Relaxed crystal structures

Sb8S3 (P21/m), relaxed in rev-vdW-DF2:
{"group": "P2_1/m", "cell": {"a": 7.376, "b": 4.182, "c": 20.302, "beta": 97.38}, "sites": [["S", "2e", 0.2885, 0.25, -0.0021], ["Sb", "2e", 0.5941, 0.25, 0.0806], ["Sb", "2e", 0.8852, 0.25, 0.9183], ["S", "2e", 0.9914, 0.25, 0.1436], ["S", "2e", 0.5617, 0.25, 0.8529], ["Sb", "2e", 0.3359, 0.25, 0.2602], ["Sb", "2e", 0.1623, 0.25, 0.742], ["Sb", "2e", 0.6976, 0.25, 0.3369], ["Sb", "2e", 0.8046, 0.25, 0.6612], ["Sb", "2e", 0.0693, 0.25, 0.4603], ["Sb", "2e", 0.4287, 0.25, 0.539]]}

Bi8S3 (R-3m), relaxed in rev-vdW-DF2:
{"group": "R-3m", "cell": {"a": 4.338, "c": 62.518}, "sites": [["Bi", "6c", 0, 0, 0.0833], ["Bi", "6c", 0, 0, 0.1805], ["Bi", "6c", 0, 0, 0.3599], ["Bi", "6c", 0, 0, 0.4443], ["S", "3a", 0, 0, 0], ["S", "6c", 0, 0, 0.2856]]}

HfSe2 (P-3m1), relaxed in r2SCAN:
{"group": "P-3m1", "cell": {"a": 3.766, "c": 6.461}, "sites": [["Hf", "1a", 0, 0, 0], ["Se", "2d", "1/3", "2/3", 0.2404]]}
